Relaxed structures from a DFT study of C on N's site next to interstitial H in BN (F-43m)

They can include metastable forms and reference structures, such as a clean host or a free molecule. Learned potentials proposed many of the starting structures, and made any amorphous part.

A periodic cell (B128CHN127), relaxed in HSE06:
257
Lattice="-7.1926 7.1926 7.1926 7.1926 -7.1926 7.1926 7.1926 7.1926 -7.1926" pbc="T T T"
B 7.193 5.404 -5.386
B 5.393 7.197 -5.394
N 8.095 4.508 -4.49
N 6.292 6.299 -4.492
N 4.495 8.093 -4.496
B 3.594 3.596 -3.594
B 5.394 5.395 -3.595
B 3.598 7.191 -3.598
N 4.491 2.697 -2.693
N 2.696 4.494 -2.697
N 6.293 4.496 -2.698
N 4.496 6.293 -2.697
N 2.701 8.089 -2.701
N 2.696 11.688 -2.694
B 3.595 1.799 -1.797
B 10.788 1.8 -1.799
B 1.798 3.596 -1.798
B 5.395 3.596 -1.799
B 8.99 3.596 -1.801
B 3.599 5.39 -1.799
B 7.193 5.394 -1.799
B 5.398 7.19 -1.799
B 3.61 8.987 -1.807
B 1.799 10.791 -1.799
N 0.899 0.901 -0.899
N 4.496 0.901 -0.899
N 8.091 0.9 -0.9
N 11.686 0.902 -0.899
N 2.696 2.697 -0.898
N 6.294 2.697 -0.9
N 9.889 2.698 -0.9
N 0.899 4.495 -0.899
N 4.497 4.493 -0.899
N 8.092 4.495 -0.9
N 2.702 6.287 -0.9
N 6.296 6.292 -0.899
N 0.912 8.066 -0.911
N 4.502 8.087 -0.9
N 2.719 9.879 -0.906
H 0.793 9.785 -0.12
B -0.001 0.004 0
B 3.598 0.003 0
B 7.193 0.002 -0.001
B 10.784 0.006 0
B 1.798 1.799 0.001
B 5.396 1.799 -0.001
B 8.989 1.8 -0.001
B -0.001 3.596 0
B 3.597 3.596 0
B 7.194 3.595 -0.001
B 10.787 3.596 -0.001
B 1.799 5.392 0
B 5.399 5.39 0
B 8.99 5.393 -0.001
B -0.002 7.184 0.001
B 3.614 7.175 0.001
B 1.886 8.914 -0.008
N 0.898 -0.895 0.9
N 4.501 -0.892 0.899
N 8.091 -0.898 0.899
N 11.679 -0.89 0.9
N -0.9 0.901 0.899
N 2.698 0.901 0.899
N 6.295 0.901 0.899
N 9.887 0.902 0.899
N 0.899 2.698 0.899
N 4.496 2.698 0.899
N 8.092 2.698 0.899
N -0.9 4.494 0.899
N 2.698 4.494 0.899
N 6.296 4.493 0.899
N 9.888 4.494 0.899
N 0.899 6.29 0.9
N 4.504 6.285 0.9
N 2.727 8.063 0.91
C 0.895 9.887 0.94
B 3.604 -1.789 1.796
B 7.193 -1.798 1.798
B 10.785 -1.796 1.799
B 1.799 0.003 1.799
B 5.397 0.003 1.797
B 8.99 0.001 1.798
B 0 1.799 1.798
B 3.596 1.799 1.798
B 7.193 1.799 1.798
B 10.788 1.799 1.798
B -1.799 3.596 1.798
B 1.797 3.596 1.798
B 5.395 3.596 1.798
B 8.99 3.596 1.798
B -0.002 5.393 1.8
B 3.598 5.391 1.799
B 7.193 5.394 1.798
B 1.796 7.184 1.808
B 5.398 7.191 1.799
B -0.025 8.966 1.806
B 3.605 8.992 1.807
B -1.807 10.788 1.808
B 1.825 10.817 1.791
N 4.499 -2.694 2.697
N 11.683 -2.695 2.7
N 2.699 -0.895 2.697
N 6.295 -0.898 2.697
N 9.889 -0.899 2.697
N 0.899 0.901 2.698
N 4.496 0.901 2.697
N 8.092 0.9 2.698
N -0.898 2.698 2.696
N 2.696 2.698 2.696
N 6.294 2.698 2.698
N 9.889 2.697 2.698
N -2.699 4.494 2.698
N 0.899 4.494 2.698
N 4.495 4.495 2.697
N 8.091 4.495 2.698
N -0.902 6.29 2.698
N 2.699 6.289 2.7
N 6.294 6.294 2.697
N 0.895 8.077 2.708
N 4.5 8.09 2.7
N -0.915 9.887 2.708
N 2.709 9.893 2.703
B 3.599 -3.597 3.598
B 7.193 -3.597 3.596
B 1.797 -1.794 3.598
B 5.395 -1.798 3.596
B 8.99 -1.801 3.594
B 0 0.002 3.598
B 3.596 0.001 3.596
B 7.194 -0.002 3.594
B -1.795 1.799 3.594
B 1.797 1.799 3.596
B 5.392 1.8 3.594
B 8.993 1.796 3.596
B -3.596 3.596 3.596
B 0 3.596 3.596
B 3.592 3.597 3.594
B 7.19 3.599 3.596
B -1.799 5.394 3.597
B 1.797 5.393 3.598
B 5.393 5.397 3.594
B -3.598 7.192 3.597
B 0 7.188 3.601
B 3.596 7.193 3.598
B -1.803 8.992 3.601
B 1.797 8.991 3.592
B 0 10.788 3.592
N 4.498 -4.495 4.498
N 8.091 -4.495 4.496
N 2.698 -2.696 4.496
N 6.294 -2.698 4.495
N 0.899 -0.896 4.498
N 4.495 -0.899 4.495
N 8.093 -0.905 4.49
N -0.898 0.9 4.496
N 2.696 0.9 4.495
N 6.292 0.898 4.495
N -2.692 2.697 4.491
N 0.899 2.698 4.496
N 4.489 2.699 4.49
N 8.091 2.697 4.498
N -0.898 4.495 4.495
N 2.695 4.495 4.496
N 6.29 4.5 4.492
N -2.698 6.293 4.496
N 0.898 6.29 4.499
N 4.494 6.295 4.495
N -4.496 8.093 4.495
N -0.901 8.09 4.497
N 2.697 8.092 4.495
N 0.899 9.89 4.493
B 7.193 -5.393 5.395
B 5.395 -3.597 5.395
B 3.595 -1.799 5.394
B 7.192 -1.801 5.393
B 1.797 0.001 5.395
B 5.392 -0.002 5.396
B 8.996 -0.014 5.383
B 0.001 1.799 5.395
B 3.593 1.798 5.393
B 7.188 1.794 5.383
B -1.795 3.597 5.394
B 1.797 3.596 5.395
B 5.379 3.602 5.383
B -3.595 5.396 5.396
B 0.001 5.394 5.396
B 3.592 5.398 5.394
B 7.189 5.408 5.386
B -5.394 7.196 5.394
B -1.798 7.193 5.395
B 1.797 7.194 5.394
B 5.392 7.197 5.394
B 0 8.991 5.392
N 6.294 -4.495 6.294
N 4.494 -2.698 6.293
N 2.696 -0.9 6.293
N 6.292 -0.903 6.292
N 0.899 0.9 6.294
N 4.491 0.898 6.292
N -0.898 2.697 6.294
N 2.696 2.697 6.294
N 6.268 2.711 6.281
N -2.693 4.497 6.292
N 0.899 4.495 6.295
N 4.488 4.501 6.292
N 8.08 4.518 6.287
N -4.495 6.298 6.292
N -0.898 6.294 6.294
N 2.695 6.296 6.294
N 6.288 6.301 6.293
B 5.393 -5.393 7.193
B 5.392 -1.801 7.193
B 0.001 -0.001 7.193
B 3.593 -0.002 7.193
B -1.795 1.797 7.193
B 1.797 1.798 7.193
B 5.386 1.796 7.194
B -3.587 3.6 7.194
B 0.001 3.597 7.193
B 3.593 3.598 7.193
B 7.115 3.685 7.185
B -5.392 5.404 7.194
B -1.795 5.397 7.193
B 1.797 5.396 7.193
B 5.376 5.413 7.193
N 4.494 -4.495 8.092
N 0.899 -0.9 8.092
N 4.489 -0.905 8.091
N -0.898 0.899 8.092
N 2.696 0.898 8.092
N 6.277 0.883 8.088
N -2.693 2.697 8.093
N 0.899 2.697 8.092
N 4.491 2.698 8.093
N -4.477 4.515 8.086
N -0.898 4.496 8.092
N 2.696 4.496 8.092
N 6.264 4.525 8.102
B 3.593 -1.801 8.991
B 1.797 0 8.991
B 5.387 -0.007 8.989
B 0.001 1.799 8.991
B 3.594 1.797 8.992
B -1.796 3.598 8.992
B 1.797 3.596 8.99
N 2.696 -0.9 9.891
N 0.899 0.9 9.889
N 4.491 0.897 9.891
N -0.898 2.698 9.89
N 2.696 2.697 9.89
N 0.899 4.494 9.889
B 1.797 -1.797 10.789
B 0 0.003 10.787
B -1.796 1.799 10.791
B 1.798 1.799 10.789
N 0.898 -0.893 11.684
N -0.899 0.901 11.688

A periodic cell (B128CHN127, charge -2), relaxed in HSE06:
257
Lattice="-7.1926 7.1926 7.1926 7.1926 -7.1926 7.1926 7.1926 7.1926 -7.1926" pbc="T T T"
B 7.193 5.393 -5.394
N 4.505 4.49 -4.484
N 8.093 4.499 -4.497
N 6.295 6.291 -4.493
B 3.6 3.591 -3.592
B 7.201 3.594 -3.595
B 5.398 5.39 -3.592
B 7.19 7.191 -3.597
B 5.389 8.986 -3.6
N 4.496 2.697 -2.692
N 8.096 2.709 -2.703
N 2.698 4.493 -2.694
N 6.295 4.497 -2.694
N 4.495 6.291 -2.695
N 6.289 8.086 -2.701
N 4.483 9.88 -2.702
B 3.596 1.799 -1.793
B 7.197 1.82 -1.796
B 1.797 3.596 -1.797
B 5.392 3.599 -1.793
B 8.993 3.595 -1.801
B 3.594 5.394 -1.797
B 7.193 5.395 -1.796
B 5.392 7.192 -1.799
B 3.592 8.986 -1.801
B 1.797 10.788 -1.798
N 0.898 0.898 -0.899
N 4.485 0.907 -0.896
N 11.695 0.905 -0.904
N 8.066 1 -0.874
N 2.694 2.699 -0.897
N 6.282 2.712 -0.896
N 9.895 2.709 -0.904
N 0.898 4.495 -0.899
N 4.491 4.5 -0.897
N 8.09 4.499 -0.898
N 2.694 6.292 -0.899
N 6.293 6.295 -0.899
N 0.898 8.091 -0.899
N 4.488 8.085 -0.901
N 2.694 9.888 -0.9
N 0.898 11.688 -0.899
B 3.596 0.002 0.003
B 1.795 1.798 0.001
B 5.394 1.798 0.008
B 8.988 1.82 -0.005
B 12.582 1.796 -0.009
B 3.593 3.599 0.005
B 7.189 3.6 0.003
B 10.787 3.594 -0.008
B 1.796 5.394 0.003
B 5.392 5.399 0.002
B 8.988 5.395 -0.001
B 0.001 7.19 0.003
B 3.594 7.193 0.001
B 1.799 8.99 0.001
B 5.392 8.99 -0.007
B 0.001 10.787 0.002
N 4.485 -0.895 0.906
N 11.698 -0.902 0.909
N 2.693 0.901 0.9
N 6.278 0.906 0.914
N 9.887 0.902 0.898
N 13.485 0.896 0.896
N 0.896 2.694 0.896
N 4.49 2.703 0.902
N 8.088 2.712 0.91
N 11.685 2.696 0.894
N 2.695 4.497 0.9
N 6.291 4.501 0.901
N 9.886 4.497 0.897
N 0.898 6.292 0.898
N 4.495 6.296 0.897
N -0.896 8.089 0.9
N 2.698 8.094 0.896
N 0.901 9.892 0.897
N -0.896 11.685 0.902
N 0.898 13.485 0.897
N 8.098 -0.895 0.962
B 3.596 -1.794 1.799
B 7.193 -1.796 1.803
B 1.795 -0.001 1.798
B 5.392 0.006 1.8
B 8.985 -0.002 1.807
B 12.586 -0.006 1.798
B -0.005 1.794 1.795
B 3.592 1.802 1.803
B 7.185 1.798 1.798
B 10.782 1.793 1.791
B 1.793 3.596 1.801
B 5.391 3.602 1.801
B 8.985 3.599 1.8
B -0.002 5.391 1.8
B 3.594 5.404 1.803
B 7.19 5.399 1.8
B -1.798 7.187 1.799
B 1.801 7.195 1.804
B 5.397 7.201 1.795
B 0.009 8.989 1.803
B 3.602 8.998 1.796
B -1.794 10.783 1.804
B 1.804 10.792 1.796
N 4.492 -2.691 2.7
N 8.094 -2.704 2.705
N 2.694 -0.897 2.699
N 6.287 -0.895 2.707
N 9.896 -0.901 2.707
N 0.896 0.892 2.691
N 4.488 0.903 2.704
N 8.088 0.907 2.707
N 11.685 0.895 2.695
N -0.906 2.688 2.688
N 2.695 2.697 2.696
N 6.29 2.703 2.702
N 9.884 2.697 2.696
N 0.895 4.487 2.689
N 4.498 4.5 2.694
N 8.089 4.5 2.701
N -0.909 6.29 2.687
N 2.701 6.3 2.69
N 6.295 6.296 2.697
N -2.696 8.088 2.7
N 0.903 8.098 2.69
N 4.511 8.098 2.681
N -0.894 9.888 2.7
N 2.701 9.907 2.682
B 3.6 -3.593 3.592
B 1.798 -1.797 3.597
B 5.393 -1.794 3.596
B 8.991 -1.801 3.594
B 3.593 0.004 3.6
B 7.189 0.002 3.596
B 10.787 -0.004 3.596
B 1.79 1.797 3.595
B 5.389 1.803 3.6
B 8.985 1.799 3.596
B -0.007 3.589 3.597
B 3.592 3.607 3.6
B 7.188 3.599 3.599
B 10.784 3.591 3.593
B -1.805 5.384 3.59
B 1.795 5.401 3.594
B 5.389 5.404 3.598
B 8.989 5.394 3.598
B -3.596 7.188 3.597
B 0.008 7.189 3.588
B 3.584 7.222 3.608
B -1.791 8.985 3.603
B 1.827 8.98 3.608
N 0.866 6.274 4.425
N 2.747 8.144 4.445
N 4.51 -4.478 4.491
N 8.093 -4.497 4.498
N 2.697 -2.692 4.495
N 6.297 -2.692 4.496
N 0.898 -0.898 4.496
N 4.493 -0.897 4.498
N 8.091 -0.899 4.497
N 2.696 0.897 4.496
N 6.292 0.901 4.499
N 9.886 0.897 4.496
N 0.896 2.676 4.475
N 4.496 2.697 4.497
N 8.089 2.699 4.498
N -0.936 4.472 4.469
N 2.71 4.497 4.482
N 6.293 4.497 4.498
N 9.886 4.493 4.494
N -2.707 6.291 4.489
N 4.502 6.3 4.491
N 8.091 6.292 4.499
N -4.496 8.089 4.499
N -0.898 8.095 4.498
B 5.396 -3.593 5.388
B 3.595 -1.797 5.394
B 7.193 -1.798 5.393
B 1.796 0.004 5.396
B 5.395 -0.001 5.397
B 8.988 -0.001 5.394
B -0.003 1.804 5.392
B 3.598 1.797 5.402
B 7.191 1.798 5.397
B -1.801 3.586 5.39
B 1.793 3.591 5.399
B 5.391 3.596 5.399
B -3.595 5.391 5.394
B -0.015 5.362 5.382
B 3.598 5.401 5.397
B 7.189 5.394 5.396
B -5.394 7.191 5.396
B -1.808 7.191 5.4
B 5.388 7.195 5.391
B 3.584 8.98 5.365
B 1.566 6.98 5.626
N 6.295 -4.494 6.292
N 4.497 -2.694 6.292
N 2.696 -0.898 6.294
N 6.295 -0.9 6.294
N 0.899 0.899 6.293
N 4.501 0.892 6.296
N -0.921 2.676 6.291
N 2.717 2.676 6.297
N 6.296 2.694 6.296
N -2.706 4.489 6.291
C 0.896 4.457 6.296
N 4.503 4.487 6.297
N -4.497 6.294 6.294
N -0.963 6.297 6.287
H 0.89 6.323 6.302
N 2.767 6.274 6.326
N 6.294 6.292 6.294
B 7.19 -3.598 7.191
B 5.393 -1.8 7.192
B 0.001 0.005 7.191
B 3.596 -0.001 7.194
B 1.8 1.804 7.195
B 5.397 1.794 7.197
B -3.594 3.597 7.19
B 0.003 3.588 7.189
B 3.595 3.589 7.199
B -5.394 5.395 7.192
B -1.803 5.396 7.192
B 1.81 5.362 7.207
B 5.392 5.391 7.195
B 0.03 7.172 7.162
B 3.604 7.189 7.184
B 7.189 7.19 7.191
N 6.29 -2.701 8.088
N 0.899 -0.898 8.092
N 4.493 -0.902 8.09
N -0.896 0.897 8.088
N 2.7 0.893 8.096
N -2.698 2.7 8.087
N 0.901 2.676 8.113
N 4.504 2.688 8.099
N -4.496 4.5 8.088
N -0.915 4.497 8.107
N 2.723 4.472 8.128
B 5.389 -3.602 8.986
B 3.592 -1.802 8.987
B 1.798 -0.001 8.993
B 0.006 1.797 8.992
B 3.6 1.793 8.996
B -1.796 3.606 8.988
B 1.802 3.586 8.993
B 3.602 5.384 8.998
N 4.484 -2.702 9.88
N 2.694 -0.902 9.89
N 0.9 0.892 9.897
N -0.895 2.7 9.89
N 2.702 2.687 9.901
B -0.001 0.001 10.791
B -1.797 1.805 10.783
B 1.8 1.794 10.793
B 0.002 3.597 10.786
N -0.897 0.901 11.687
B -0.002 1.798 12.586

A periodic cell (B128CHN127), relaxed in DD-r2SCAN (22.4% exact exchange):
257
Lattice="-7.1836 7.1836 7.1836 7.1836 -7.1836 7.1836 7.1836 7.1836 -7.1836" pbc="T T T"
B 7.183 5.397 -5.378
N 8.083 4.503 -4.482
N 6.283 6.291 -4.486
N 4.488 8.082 -4.49
B 3.588 3.591 -3.589
B 5.386 5.388 -3.59
B 3.592 7.182 -3.593
N 4.484 2.693 -2.69
N 2.692 4.488 -2.693
N 6.284 4.49 -2.694
N 4.489 6.284 -2.693
N 2.696 8.078 -2.697
N 2.692 11.673 -2.691
B 3.59 1.797 -1.794
B 10.773 1.797 -1.796
B 1.794 3.591 -1.795
B 5.387 3.591 -1.796
B 8.978 3.591 -1.798
B 3.593 5.383 -1.796
B 7.183 5.387 -1.796
B 5.391 7.181 -1.796
B 3.604 8.975 -1.805
N 0.896 0.899 -0.897
N 4.489 0.899 -0.897
N 8.08 0.899 -0.898
N 11.67 0.9 -0.897
N 2.692 2.694 -0.896
N 6.285 2.693 -0.898
N 9.875 2.694 -0.898
N 0.896 4.488 -0.897
N 4.49 4.487 -0.897
N 8.08 4.489 -0.898
N 2.698 6.278 -0.899
N 6.287 6.283 -0.897
N 0.909 8.057 -0.908
N 4.495 8.076 -0.898
N 2.716 9.865 -0.906
H 0.857 9.837 -0.118
B 3.593 0.003 0
B 7.183 0.001 0
B 10.769 0.005 0
B 1.795 1.796 0.001
B 5.388 1.797 0
B 8.977 1.797 -0.001
B 12.569 1.797 0.001
B -0.002 3.591 0.001
B 3.591 3.591 0.001
B 7.183 3.59 -0.001
B 10.773 3.591 0
B 1.795 5.384 0.001
B 5.391 5.382 0
B 8.977 5.386 0
B 3.609 7.165 0.001
B 7.183 7.182 0.001
B 1.881 8.897 -0.008
N 0.896 -0.894 0.9
N 4.495 -0.892 0.898
N 8.08 -0.897 0.899
N 11.663 -0.889 0.899
N 2.693 0.899 0.899
N 6.286 0.9 0.899
N 9.873 0.9 0.899
N 0.896 2.694 0.898
N 4.489 2.694 0.899
N 8.08 2.694 0.899
N 11.671 2.694 0.899
N 2.693 4.488 0.899
N 6.287 4.487 0.899
N 9.874 4.488 0.899
N 0.897 6.282 0.9
N 4.497 6.276 0.899
N 8.08 6.284 0.899
N 2.722 8.052 0.909
C 0.895 9.876 0.942
B 3.598 -1.788 1.794
B 7.183 -1.796 1.796
B 10.77 -1.795 1.797
B 1.796 0.002 1.798
B 5.389 0.003 1.796
B 8.978 0 1.796
B 12.568 0.003 1.797
B -0.001 1.796 1.796
B 3.591 1.796 1.796
B 7.183 1.796 1.796
B 10.773 1.796 1.796
B 1.794 3.591 1.796
B 5.387 3.591 1.796
B 8.977 3.591 1.796
B -0.003 5.385 1.798
B 3.592 5.384 1.797
B 7.183 5.387 1.796
B 1.793 7.174 1.806
B 5.39 7.182 1.797
B -0.027 8.954 1.798
B 3.6 8.98 1.806
B -1.807 10.774 1.806
B 1.821 10.802 1.793
N 4.492 -2.692 2.695
N 11.667 -2.692 2.697
N 2.695 -0.894 2.695
N 6.286 -0.897 2.695
N 9.875 -0.898 2.694
N 0.897 0.899 2.695
N 4.49 0.899 2.695
N 8.08 0.898 2.695
N -0.898 2.694 2.693
N 2.691 2.694 2.693
N 6.285 2.694 2.695
N 9.876 2.693 2.696
N 0.896 4.488 2.695
N 4.488 4.489 2.694
N 8.08 4.489 2.696
N -0.902 6.282 2.695
N 2.694 6.28 2.697
N 6.285 6.286 2.694
N 0.893 8.067 2.704
N 4.493 8.08 2.697
N -0.914 9.874 2.704
N 2.706 9.88 2.702
B 3.594 -3.593 3.595
B 7.182 -3.593 3.592
B 1.794 -1.792 3.595
B 5.387 -1.796 3.592
B 8.978 -1.8 3.59
B -0.001 0.002 3.594
B 3.591 0.001 3.592
B 7.183 -0.002 3.591
B -1.794 1.796 3.59
B 1.794 1.796 3.592
B 5.384 1.797 3.591
B 8.98 1.794 3.592
B -3.592 3.59 3.592
B -0.001 3.591 3.592
B 3.587 3.591 3.59
B 7.18 3.594 3.592
B -1.798 5.387 3.593
B 1.794 5.385 3.594
B 5.385 5.389 3.59
B -0.001 7.179 3.596
B 3.59 7.183 3.594
B -1.802 8.98 3.596
B 1.794 8.98 3.588
B -0.001 10.775 3.588
N 4.492 -4.489 4.493
N 8.08 -4.49 4.491
N 2.694 -2.693 4.491
N 6.285 -2.695 4.49
N 0.897 -0.895 4.493
N 4.489 -0.898 4.491
N 8.081 -0.904 4.486
N -0.898 0.898 4.491
N 2.691 0.898 4.49
N 6.284 0.897 4.491
N -2.689 2.693 4.486
N 0.896 2.694 4.491
N 4.482 2.695 4.486
N 8.08 2.693 4.493
N -0.899 4.489 4.49
N 2.691 4.489 4.491
N 6.281 4.493 4.487
N -2.696 6.285 4.491
N 0.896 6.281 4.494
N 4.487 6.287 4.49
N -0.901 8.08 4.492
N 2.693 8.081 4.49
N 0.896 9.877 4.488
B 7.182 -5.387 5.389
B 5.387 -3.593 5.389
B 3.59 -1.797 5.388
B 7.182 -1.799 5.387
B 1.794 0 5.389
B 5.384 -0.002 5.389
B 8.982 -0.015 5.378
B -0.001 1.796 5.389
B 3.587 1.795 5.387
B 7.178 1.792 5.38
B -1.794 3.592 5.387
B 1.794 3.591 5.389
B 5.372 3.596 5.378
B 8.981 3.594 5.385
B -3.591 5.389 5.39
B -0.001 5.387 5.389
B 3.586 5.39 5.387
B 7.178 5.402 5.379
B -1.797 7.184 5.388
B 1.793 7.184 5.387
B 5.384 7.188 5.387
B -0.001 8.979 5.386
N 6.285 -4.49 6.287
N 4.488 -2.695 6.286
N 2.691 -0.899 6.286
N 6.283 -0.902 6.285
N 0.897 0.898 6.287
N 4.484 0.897 6.285
N -0.898 2.694 6.286
N 2.691 2.694 6.286
N 6.259 2.706 6.276
N -2.691 4.491 6.285
N 0.896 4.489 6.287
N 4.481 4.495 6.285
N 8.068 4.513 6.278
N -4.49 6.29 6.285
N -0.898 6.286 6.286
N 2.69 6.288 6.286
N 6.279 6.292 6.285
B 7.181 -7.18 7.185
B 5.384 -1.799 7.184
B 3.587 -0.003 7.184
B 7.18 -0.009 7.185
B -1.794 1.795 7.185
B 1.794 1.795 7.185
B 5.377 1.793 7.185
B -3.584 3.594 7.185
B -0.001 3.592 7.185
B 3.587 3.593 7.185
B 7.1 3.678 7.176
B -5.386 5.397 7.185
B -1.794 5.39 7.184
B 1.793 5.388 7.184
B 5.368 5.406 7.185
N 6.283 -6.284 8.082
N 6.283 -2.695 8.082
N 4.482 -0.904 8.082
N -0.898 0.897 8.082
N 2.691 0.897 8.082
N 6.267 0.88 8.077
N -2.691 2.693 8.083
N 0.897 2.694 8.082
N 4.484 2.694 8.083
N -4.473 4.508 8.077
N -0.898 4.49 8.082
N 2.691 4.49 8.082
N 6.255 4.519 8.092
B 5.386 -3.593 8.98
B 3.587 -1.799 8.98
B 1.794 -0.001 8.98
B 5.379 -0.008 8.978
B -0.001 1.796 8.98
B 3.588 1.794 8.982
B -1.795 3.593 8.981
B 1.794 3.591 8.98
N 4.487 -2.696 9.879
N 2.691 -0.9 9.879
N 0.896 0.899 9.877
N 4.485 0.895 9.879
N -0.898 2.694 9.878
N 2.691 2.693 9.878
N 0.897 4.488 9.877
B 1.793 -1.795 10.775
B -0.001 0.003 10.774
B 3.589 -0.001 10.776
B -1.795 1.796 10.778
B 1.794 1.796 10.776
N 0.895 -0.892 11.67
N -0.899 0.899 11.674
N 2.692 0.899 11.674
B 1.795 0.003 12.571
